Relaxed structures from a DFT study of one Ni atom on free-standing monolayer h-BN with a single B vacancy, at 4% biaxial tension

They can include metastable forms and reference structures, such as a clean host or a free molecule. Learned potentials proposed many of the starting structures, and made any amorphous part.

A slab (B35N36Ni, net moment 1 μB), relaxed in r2SCAN+rVV10:
72
Lattice="15.5963 0 0 -7.7981 13.5068 0 0 0 14" pbc="T T F"
B 2.646 0.014 6.721
B 5.217 0.006 6.681
B 7.795 0.001 6.677
N 2.621 1.526 6.711
N 5.213 1.506 6.684
N 7.804 1.5 6.68
N 10.399 1.496 6.688
N 13.008 1.494 6.718
B 9.104 2.249 6.683
B 11.706 2.246 6.697
B -1.296 2.319 6.728
B 3.916 2.265 6.69
B 6.509 2.254 6.681
B 1.343 2.353 6.724
N 9.104 3.748 6.683
N -1.305 3.807 6.685
N 1.332 3.83 6.679
N 3.914 3.767 6.681
N 6.508 3.752 6.68
N 11.702 3.752 6.688
B -2.606 4.527 6.681
B 0.008 4.545 6.68
B 2.624 4.542 6.675
B 5.21 4.505 6.678
B 7.805 4.497 6.681
B 10.402 4.497 6.683
N -2.604 6.019 6.676
N -0.001 6.031 6.673
N 2.606 6.025 6.672
N 5.203 6 6.676
N 7.803 5.994 6.68
N 10.4 5.997 6.68
B 6.501 6.741 6.678
B 9.1 6.742 6.681
B -1.304 6.768 6.674
B 1.3 6.769 6.672
B 3.901 6.752 6.673
B 11.694 6.754 6.677
N -3.898 8.249 6.677
N 3.883 8.236 6.672
N 6.492 8.233 6.68
N 9.099 8.238 6.684
N -1.305 8.262 6.674
N 1.29 8.259 6.672
B -2.602 9.005 6.676
B -0.008 9.008 6.673
B 2.586 8.995 6.672
B 5.176 8.962 6.675
B 7.794 8.981 6.689
B 10.4 8.984 6.681
N 5.146 10.437 6.678
N -5.183 10.478 6.687
N -2.598 10.504 6.677
N -0.01 10.505 6.674
N 2.574 10.491 6.673
N 7.786 10.472 6.711
B -3.89 11.25 6.684
B 3.865 11.226 6.679
B 6.432 11.167 6.723
B 9.109 11.207 6.721
B -1.302 11.257 6.676
B 1.284 11.251 6.674
N 3.848 12.733 6.684
N -3.868 12.755 6.687
N -1.295 12.757 6.677
N 1.283 12.751 6.676
B 2.574 13.5 6.681
B 5.141 13.469 6.726
N 0.048 1.737 6.813
N 6.317 12.596 6.81
N -6.36 12.676 6.795
Ni 15.552 0.024 7.328

A slab (B35N36Ni, net moment 1 μB), relaxed in r2SCAN+rVV10:
72
Lattice="15.5963 0 0 -7.7981 13.5068 0 0 0 14" pbc="T T F"
B 7.798 0.001 6.682
B 10.377 0.007 6.686
B 12.947 0.014 6.724
N 2.585 1.494 6.719
N 5.195 1.496 6.691
N 7.79 1.5 6.685
N 10.381 1.507 6.69
N 12.972 1.527 6.716
B 3.888 2.246 6.7
B 6.49 2.249 6.688
B 1.294 2.32 6.727
B 9.085 2.254 6.687
B 11.677 2.266 6.696
B -1.347 2.354 6.727
N 6.49 3.748 6.688
N -1.335 3.831 6.686
N 1.303 3.808 6.689
N 3.892 3.752 6.691
N 9.085 3.752 6.688
N 11.679 3.767 6.69
B -0.011 4.546 6.686
B 2.604 4.527 6.685
B 5.192 4.497 6.687
B 7.788 4.497 6.688
B 10.384 4.505 6.688
B 12.969 4.543 6.684
N -2.609 6.026 6.683
N -0.002 6.032 6.681
N 2.601 6.019 6.681
N 5.193 5.998 6.685
N 7.791 5.994 6.688
N 10.391 6 6.686
B 6.494 6.742 6.687
B 9.092 6.741 6.687
B -1.303 6.769 6.681
B 1.301 6.769 6.68
B 3.899 6.754 6.682
B 11.693 6.752 6.684
N -3.885 8.236 6.683
N 3.895 8.249 6.682
N 6.495 8.238 6.69
N 9.102 8.232 6.689
N -1.293 8.259 6.681
N 1.302 8.262 6.68
B -2.588 8.995 6.681
B 0.005 9.009 6.68
B 2.6 9.005 6.68
B 5.193 8.985 6.686
B 7.8 8.981 6.696
B 10.418 8.962 6.684
N -5.149 10.436 6.686
N -2.576 10.491 6.681
N 0.008 10.505 6.68
N 2.595 10.504 6.681
N 5.18 10.478 6.691
N 7.807 10.472 6.715
B -6.434 11.165 6.727
B -3.868 11.226 6.686
B 3.887 11.25 6.688
B 6.485 11.207 6.724
B -1.286 11.251 6.68
B 1.3 11.257 6.681
N -3.85 12.732 6.689
N -1.286 12.751 6.681
N 1.293 12.757 6.682
N 3.865 12.755 6.692
B -5.143 13.468 6.727
B -2.576 13.5 6.685
N -0.051 1.739 6.807
N -6.319 12.594 6.807
N 6.357 12.676 6.796
Ni 0.044 0.026 7.32
